Relaxed structures from a DFT study of a Ta vacancy in a stack of amorphous HfO2 between TaN(001) electrodes

They can include metastable forms and reference structures, such as a clean host or a free molecule. Learned potentials proposed many of the starting structures, and made any amorphous part.

A periodic cell (Hf57N65O114Ta64), relaxed in r2SCAN:
300
Lattice="11.2093 0 0 0 11.2093 0 0.0931 0.4669 27.5963" pbc="T T T"
Ta 7.05 1.597 0.033
Ta 8.602 4.011 0.004
N 10.978 4.525 0.031
Ta 8.224 8.53 0.049
Ta 2.99 0.717 0.134
Ta 4.709 3.136 0.113
Ta 6.352 5.631 0.068
N 8.419 6.276 0.057
Ta 10.523 6.934 0.068
N 5.788 8.038 0.142
Ta 0.997 9.324 0.076
Ta 9.772 10.895 0.073
N 0.705 0.258 0.195
N 9.305 1.94 0.21
Ta 0.335 2.373 0.22
Ta 1.961 4.813 0.152
Ta 3.563 7.521 0.204
Ta 5.38 10.406 0.177
N 7.59 10.637 0.184
N 3.277 9.754 0.256
Ta 1.572 7.21 2.036
Ta 2.314 2.927 2.11
N 8.896 4.208 2.087
Ta 3.953 5.497 2.057
N 7.947 8.328 2.071
Ta 4.974 1.145 2.167
N 4.508 3.334 2.247
Ta 6.721 3.686 2.173
N 6.173 5.841 2.187
Ta 10.123 8.909 2.195
N 9.658 11.182 2.24
N 2.714 0.802 2.251
Ta 9.158 2.123 2.322
Ta 8.378 6.244 2.251
N 10.592 6.721 2.251
N 1.191 9.262 2.303
N 5.515 10.171 2.273
Ta 0.599 0.105 2.41
N 7.13 1.47 2.429
N 0.181 2.336 2.353
N 1.837 5.08 2.418
N 3.681 7.689 2.423
Ta 3.336 9.885 2.447
Ta 7.644 10.475 2.393
Ta 10.955 4.55 2.472
Ta 5.848 8 2.452
N 4.173 5.33 4.303
Ta 7.94 8.492 4.299
Ta 2.809 0.558 4.4
N 4.896 1.149 4.376
N 2.381 2.882 4.435
N 6.714 3.814 4.382
Ta 8.932 4.138 4.37
Ta 6.231 6.021 4.389
Ta 10.511 6.625 4.437
N 1.5 7.226 4.37
Ta 9.842 10.955 4.44
N 9.243 1.884 4.522
Ta 0.16 2.597 4.466
Ta 4.611 3.255 4.508
Ta 1.049 9.443 4.512
Ta 5.375 10.234 4.481
N 0.678 0.465 4.596
Ta 2.051 5.115 4.602
N 8.378 6.311 4.59
Ta 3.756 7.466 4.578
N 10.136 8.785 4.551
Ta 7.033 1.591 4.691
N 11.097 4.651 4.742
N 3.234 9.604 4.66
N 7.584 10.662 4.659
N 5.825 8.142 4.76
N 8.005 8.411 6.369
N 2.937 0.837 6.56
N 8.799 4.246 6.607
Ta 4.046 5.457 6.645
N 6.254 5.799 6.622
N 10.634 6.737 6.649
N 0.987 9.18 6.638
Ta 5.062 1.292 6.682
Ta 9.174 2.072 6.723
N 0.149 2.374 6.651
N 4.466 3.349 6.66
Ta 6.726 3.585 6.677
N 1.851 4.869 6.693
Ta 1.642 7.045 6.682
N 3.715 7.762 6.74
N 5.369 10.226 6.698
N 9.747 11.066 6.657
Ta 0.804 0.224 6.79
Ta 3.105 9.911 6.789
N 7.197 1.347 6.859
Ta 2.318 2.811 6.936
Ta 10.917 4.559 7.008
Ta 8.411 6.413 6.964
Ta 5.931 8.025 6.951
Ta 10.024 8.858 6.979
Ta 7.604 10.386 7.016
Ta 2.812 0.765 8.817
N 4.97 1.029 8.793
N 6.803 3.782 8.816
Ta 2.097 5.158 8.826
N 4.125 5.535 8.835
N 1.592 7.241 8.816
Ta 0.957 9.381 8.812
Ta 6.91 1.802 8.924
N 9.16 1.954 8.894
Ta 0.144 2.506 8.88
Ta 9.026 4.13 8.939
Ta 6.164 5.878 8.867
Ta 10.561 6.777 8.911
Ta 3.857 7.68 8.87
Ta 5.424 10.056 8.886
Ta 9.746 11.037 8.869
N 0.622 0.363 8.986
N 3.189 9.787 9.011
N 2.344 2.923 9.086
N 11.194 4.722 9.247
N 8.443 6.256 9.232
Ta 7.983 8.429 9.221
N 7.536 10.683 9.168
N 10.083 8.886 9.303
N 5.927 7.984 9.49
O 3.034 0.748 10.938
O 6.745 1.414 10.893
O 2.056 5.184 10.937
O 6.391 5.785 10.937
O 1.117 9.281 10.853
O 0.275 2.547 10.995
O 9.161 4.158 10.98
O 3.676 7.718 10.974
O 5.097 10.119 11.017
O 9.674 11.167 11.023
O 10.461 6.826 11.06
Hf 2.471 3.014 11.284
Hf 7.692 10.782 11.304
O 4.562 3.018 11.373
Hf 3.01 9.775 11.444
Hf 8.378 5.987 11.475
Hf 11.15 4.701 11.615
Hf 10.46 9.004 11.554
Hf 5.742 7.68 11.67
Hf 4.942 1.042 11.916
Hf 10.834 1.338 12.546
Hf 2.817 6.409 12.515
O 4.773 6.156 12.751
O 7.493 7.314 12.821
O 11.249 10.561 12.795
O 6.424 11.193 12.856
O 1.828 1.897 13.037
Hf 5.309 4.167 12.951
O 2.488 8.394 12.96
O 3.17 4.342 13.133
O 7.304 4.252 13.145
O 9.642 5.478 13.109
O 3.456 10.784 13.22
O 8.934 1.697 13.265
O 0.971 5.739 13.282
O 8.633 9.979 13.288
O 10.823 3.341 13.422
O 10.6 8.169 13.478
O 5.326 8.593 13.576
O 4.986 2.155 13.669
Hf 8.922 3.722 14.147
Hf 1.55 3.758 14.111
Hf 7.613 0.492 14.344
Hf 7.284 8.43 14.477
O 0.192 0.952 14.632
Hf 10.795 6.489 14.605
Hf 3.569 8.883 14.588
Hf 10.473 9.938 14.576
Hf 2.386 0.679 14.703
O 3.077 6.934 14.982
O 5.311 4.324 15.101
O 1.719 9.936 15.095
O 7.022 2.045 15.41
O 2.781 2.696 15.421
O 6.574 10.139 15.355
O 4.199 0.427 15.648
O 9.381 5.313 15.588
O 9.109 11.314 15.629
O 0.797 4.989 15.743
O 6.705 7.068 15.745
O 9.048 8.674 15.687
Hf 4.865 2.405 15.77
O 0.616 7.604 16
O 9.431 2.778 16.059
Hf 10.863 1.255 16.532
Hf 6.025 5.483 16.572
O 10.941 10.31 16.602
Hf 2.213 6.194 16.68
O 3.633 9.26 16.706
O 1.681 0.876 16.928
Hf 5.47 10.56 17.039
Hf 1.335 9.232 17.073
O 4.152 5.719 17.205
O 7.051 3.863 17.322
Hf 10.144 4.495 17.303
O 5.755 1.384 17.356
Hf 7.806 1.83 17.403
O 0.35 3.017 17.442
Hf 9.074 9.76 17.461
O 7.415 10.902 17.746
O 4.123 3.064 17.93
O 9.603 0.698 18.065
O 2.226 7.603 18.061
Hf 2.098 2.439 18.208
O 5.639 8.854 18.277
O 8.81 5.585 18.45
O 11.247 5.909 18.467
O 10.771 8.722 18.509
O 2.262 4.698 18.57
O 8.212 8.289 18.649
O 9.215 3.122 18.661
O 4.337 11.025 18.746
O 6.187 5.795 18.752
Hf 3.701 8.925 18.899
O 1.901 9.985 18.941
Hf 4.231 5.041 19.234
Hf 4.948 1.608 19.332
O 6.927 2.272 19.37
Hf 7.509 4.293 19.376
Hf 9.729 7.16 19.398
O 0.807 1.58 19.604
O 4.202 7.097 19.624
Hf 6.448 7.705 19.742
Hf 10.014 1.566 19.903
O 3.114 2.204 20.102
Hf 1.274 5.654 20.128
O 10.406 10.793 20.361
Hf 0.787 9.623 20.513
O 5.443 3.945 20.619
O 8.393 0.723 20.778
O 8.009 6.656 20.782
O 1.664 7.648 20.872
O 0.755 3.924 20.966
O 3.184 5.34 21.039
O 10.622 6.005 21.033
O 4.209 9.21 20.969
O 7.076 9.271 21.009
O 5.527 0.838 21.112
O 8.405 3.58 21.093
O 10.228 8.525 21.105
Hf 1.587 1.975 21.529
O 5.62 6.866 21.534
Hf 8.866 10.165 21.662
Hf 7.162 1.895 21.81
O 10.662 2.046 21.827
Hf 3.559 7.399 21.845
O 1.687 10.964 21.772
Hf 10.114 4.189 22.027
Hf 5.592 10.236 22.147
Hf 4.59 4.255 22.544
Hf 7.236 6.887 22.713
O 2.903 3.074 22.803
Hf 10.454 7.313 22.759
O 7.182 11.269 22.896
O 9.171 5.763 23.16
O 8.709 8.448 23.182
O 9.859 11.053 23.194
O 5.844 2.599 23.273
O 6.489 5.06 23.345
O 2.644 8.665 23.317
O 8.689 2.684 23.418
O 3.898 6.018 23.379
O 4.233 11.126 23.427
O 5.927 8.547 23.454
O 11.19 3.768 23.644
O 0.789 6.373 23.626
O 1.216 1.347 23.663
Hf 2.324 10.702 23.813
O 11.216 8.879 23.882
Hf 10.389 1.69 24.046
Hf 7.395 3.753 24.702
Hf 2.273 2.922 24.827
Hf 9.569 9.752 24.819
Hf 5.25 1.212 24.887
O 4.237 3.761 24.911
Hf 1.51 7.873 25.012
Hf 11.077 5.049 25.257
O 3.079 1.164 25.372
Hf 4.204 5.774 25.401
O 7.12 1.883 25.497
Hf 5.838 8.603 25.479
O 9.85 0.485 25.61
O 9.118 4.444 25.573
O 2.014 5.19 25.572
O 6.121 6.556 25.557
O 3.723 7.83 25.609
O 7.837 9.005 25.634
O 1.661 9.881 25.566
O 0.376 2.849 25.749
O 10.762 7 25.658
O 5.508 10.58 25.692
N 6.664 4.143 26.686
N 10.341 9.384 26.732
N 5.037 1.646 26.913
N 1.598 7.527 27.338
N 2.608 3.241 27.379
N 4.225 5.776 27.501

A periodic cell (Hf57N65O114Ta64), relaxed in r2SCAN:
300
Lattice="11.2093 0 0 0 11.2093 0 0.0931 0.4669 27.5963" pbc="T T T"
Ta 7.057 1.598 0.025
Ta 8.609 4.016 0.005
N 10.993 4.523 0.027
Ta 8.238 8.527 0.043
Ta 2.998 0.714 0.14
Ta 4.717 3.134 0.121
Ta 1.978 4.809 0.149
Ta 6.358 5.631 0.068
N 8.428 6.278 0.057
Ta 10.532 6.935 0.065
N 5.8 8.034 0.134
Ta 1.011 9.32 0.074
Ta 9.783 10.899 0.071
N 0.726 0.256 0.18
N 9.315 1.947 0.201
Ta 0.351 2.367 0.216
Ta 3.572 7.519 0.197
Ta 5.388 10.409 0.167
N 7.6 10.636 0.167
N 3.293 9.747 0.251
Ta 1.588 7.208 2.026
Ta 2.333 2.915 2.12
N 8.898 4.218 2.085
Ta 3.972 5.487 2.054
N 7.95 8.33 2.06
Ta 4.997 1.145 2.161
Ta 6.732 3.683 2.174
N 6.191 5.845 2.197
N 10.611 6.723 2.243
Ta 10.135 8.907 2.2
N 9.671 11.215 2.217
N 2.73 0.787 2.269
Ta 9.162 2.135 2.315
N 0.19 2.329 2.334
N 4.525 3.327 2.257
Ta 8.398 6.251 2.256
N 1.21 9.255 2.304
N 5.546 10.181 2.254
Ta 0.6 0.09 2.385
N 7.145 1.461 2.378
N 1.849 5.074 2.401
N 3.692 7.675 2.416
Ta 5.853 8.009 2.436
Ta 3.356 9.87 2.445
Ta 7.684 10.479 2.37
Ta 10.965 4.543 2.46
N 4.197 5.316 4.289
Ta 7.97 8.5 4.291
Ta 2.837 0.567 4.43
N 4.927 1.129 4.387
Ta 0.182 2.59 4.438
N 2.397 2.873 4.443
N 6.738 3.841 4.392
Ta 8.96 4.148 4.372
Ta 6.242 6.016 4.405
Ta 10.509 6.617 4.425
N 1.522 7.216 4.371
Ta 5.359 10.203 4.442
Ta 9.833 10.941 4.411
N 9.284 1.893 4.524
Ta 4.645 3.248 4.525
Ta 1.05 9.438 4.511
N 0.69 0.455 4.556
Ta 7.072 1.598 4.631
Ta 2.082 5.118 4.584
N 8.384 6.312 4.602
Ta 3.772 7.458 4.574
N 10.146 8.767 4.557
N 7.576 10.657 4.624
N 11.128 4.646 4.732
N 5.836 8.141 4.72
N 3.227 9.597 4.663
N 7.987 8.454 6.358
N 2.94 0.837 6.593
Ta 5.149 1.286 6.638
N 0.147 2.361 6.612
N 8.843 4.208 6.617
Ta 4.072 5.483 6.629
N 10.635 6.714 6.624
N 0.964 9.158 6.619
N 9.737 11.03 6.631
Ta 0.777 0.2 6.741
Ta 9.109 1.982 6.727
N 4.49 3.348 6.67
Ta 6.749 3.554 6.664
N 1.906 4.864 6.66
N 6.291 5.81 6.652
Ta 1.607 7.031 6.681
N 3.679 7.759 6.738
N 5.361 10.248 6.695
Ta 3.078 9.908 6.793
N 7.186 1.377 6.856
Ta 2.321 2.811 6.936
Ta 5.933 8.052 6.882
Ta 10.963 4.531 6.987
Ta 8.423 6.442 6.959
Ta 10.007 8.839 6.975
Ta 7.587 10.451 7.035
N 4.862 1.022 8.726
Ta 2.687 0.76 8.815
Ta 0.284 2.482 8.845
N 6.832 3.822 8.773
Ta 2.07 5.137 8.811
N 4.13 5.54 8.821
N 1.609 7.224 8.811
Ta 0.963 9.292 8.783
N 9.355 1.992 8.863
Ta 9.058 4.03 8.909
Ta 6.182 6.012 8.87
Ta 10.546 6.774 8.884
Ta 3.912 7.672 8.862
Ta 5.446 10.037 8.895
Ta 9.693 11.17 8.853
N 0.58 0.287 8.962
N 3.179 9.779 9.006
N 2.504 2.946 9.113
N 8.434 6.197 9.193
Ta 7.983 8.429 9.22
N 7.548 10.632 9.163
N 11.175 4.685 9.256
N 10.071 8.927 9.29
Ta 5.616 2.566 9.604
N 5.919 8.035 9.675
O 6.553 1.479 10.815
O 1.085 9.24 10.838
O 3.006 0.753 10.941
O 2.036 5.184 10.92
O 0.301 2.515 10.987
O 9.147 4.144 10.967
O 6.386 5.766 10.967
O 10.459 6.828 11.049
O 3.659 7.702 10.975
O 9.647 11.242 11.021
O 5.044 10.144 11.053
O 4.606 3.06 11.247
Hf 7.676 10.88 11.204
Hf 2.4 3.01 11.308
Hf 8.388 5.999 11.431
Hf 2.973 9.714 11.402
Hf 10.416 8.983 11.528
Hf 11.133 4.688 11.607
Hf 5.761 7.669 11.738
Hf 4.785 0.879 12.147
Hf 10.817 1.319 12.536
Hf 2.792 6.394 12.47
O 4.742 6.155 12.798
O 11.227 10.543 12.769
O 6.444 11.234 12.834
O 7.513 7.29 12.857
Hf 5.313 4.212 13.04
O 2.481 8.376 12.962
O 1.829 1.879 13.073
O 3.158 4.295 13.063
O 9.637 5.463 13.094
O 7.284 4.206 13.172
O 3.467 10.79 13.227
O 8.92 1.696 13.259
O 0.971 5.737 13.282
O 10.824 3.321 13.424
O 8.638 9.989 13.351
O 10.585 8.161 13.479
O 5.324 8.599 13.624
O 4.884 2.203 13.668
Hf 8.932 3.722 14.143
Hf 1.541 3.763 14.107
Hf 7.63 0.484 14.354
Hf 7.297 8.436 14.493
O 0.158 0.911 14.63
Hf 10.786 6.487 14.599
Hf 3.549 8.823 14.614
Hf 10.452 9.934 14.563
Hf 2.356 0.682 14.761
O 3.065 6.907 15.024
O 5.289 4.342 15.118
O 1.727 9.923 15.097
O 6.97 2.025 15.408
O 6.566 10.154 15.354
O 2.754 2.719 15.455
O 9.366 5.315 15.58
O 4.192 0.459 15.66
O 0.771 4.979 15.741
O 9.043 8.676 15.709
O 9.085 11.335 15.678
Hf 4.842 2.42 15.839
O 6.702 7.081 15.771
O 9.413 2.777 16.048
O 0.607 7.587 16.007
Hf 10.839 1.248 16.534
Hf 6.022 5.503 16.603
O 10.934 10.303 16.594
Hf 2.182 6.167 16.717
O 3.629 9.262 16.71
O 1.666 0.868 16.914
Hf 5.47 10.552 17.046
Hf 1.318 9.218 17.079
O 4.142 5.712 17.22
O 7.021 3.853 17.319
Hf 10.135 4.493 17.293
O 5.753 1.37 17.381
Hf 7.796 1.815 17.401
O 0.335 3.01 17.437
Hf 9.075 9.759 17.478
O 7.407 10.89 17.765
O 4.114 3.045 17.907
O 9.601 0.693 18.079
O 2.22 7.598 18.071
Hf 2.086 2.441 18.203
O 5.632 8.848 18.278
O 8.806 5.579 18.444
O 11.252 5.901 18.456
O 10.767 8.714 18.506
O 9.199 3.116 18.64
O 2.26 4.687 18.572
O 8.209 8.285 18.657
O 6.187 5.798 18.759
O 4.325 11.02 18.75
Hf 3.695 8.925 18.905
O 1.891 9.982 18.939
Hf 4.941 1.598 19.347
Hf 4.229 5.048 19.25
O 6.923 2.267 19.372
Hf 7.503 4.282 19.375
Hf 9.723 7.153 19.397
O 0.802 1.583 19.598
O 4.198 7.094 19.629
Hf 6.447 7.712 19.754
Hf 10.006 1.576 19.91
O 3.109 2.214 20.091
Hf 1.27 5.654 20.133
O 10.412 10.799 20.364
Hf 0.789 9.626 20.522
O 5.443 3.945 20.615
O 8.392 0.716 20.772
O 8.009 6.654 20.781
O 1.665 7.649 20.873
O 0.749 3.924 20.962
O 3.176 5.339 21.042
O 10.621 6.007 21.028
O 4.218 9.207 20.966
O 7.081 9.273 21.009
O 5.53 0.831 21.114
O 8.426 3.562 21.074
O 10.231 8.525 21.102
Hf 1.584 1.971 21.528
O 5.622 6.867 21.536
Hf 8.873 10.164 21.664
Hf 7.169 1.888 21.816
O 10.668 2.044 21.828
O 1.697 10.969 21.767
Hf 3.56 7.399 21.852
Hf 10.115 4.189 22.033
Hf 5.597 10.229 22.155
Hf 4.587 4.247 22.557
Hf 7.239 6.885 22.718
O 2.898 3.067 22.791
Hf 10.46 7.315 22.76
O 7.189 11.268 22.896
O 9.172 5.764 23.153
O 8.714 8.448 23.18
O 9.864 11.054 23.191
O 5.846 2.593 23.264
O 6.497 5.054 23.337
O 2.652 8.667 23.312
O 8.693 2.689 23.407
O 3.905 6.018 23.377
O 4.24 11.126 23.422
O 5.934 8.545 23.453
O 11.196 3.77 23.643
O 0.795 6.373 23.618
O 1.217 1.343 23.662
Hf 2.331 10.707 23.817
O 11.225 8.882 23.876
Hf 10.394 1.693 24.048
Hf 7.403 3.759 24.705
Hf 2.278 2.919 24.825
Hf 9.579 9.754 24.82
Hf 5.26 1.211 24.885
O 4.239 3.766 24.874
Hf 1.518 7.873 25.011
Hf 11.087 5.048 25.263
O 3.086 1.16 25.361
Hf 4.212 5.772 25.404
O 7.13 1.885 25.485
O 6.134 6.553 25.548
Hf 5.849 8.599 25.484
O 9.855 0.488 25.605
O 9.126 4.445 25.567
O 2.023 5.188 25.566
O 3.731 7.827 25.602
O 7.848 9.003 25.628
O 1.675 9.879 25.562
O 0.383 2.846 25.743
O 10.771 7.001 25.652
O 5.519 10.579 25.68
N 6.666 4.144 26.683
N 10.355 9.386 26.727
N 5.041 1.651 26.905
N 1.608 7.523 27.333
N 2.619 3.237 27.368
N 4.237 5.773 27.498
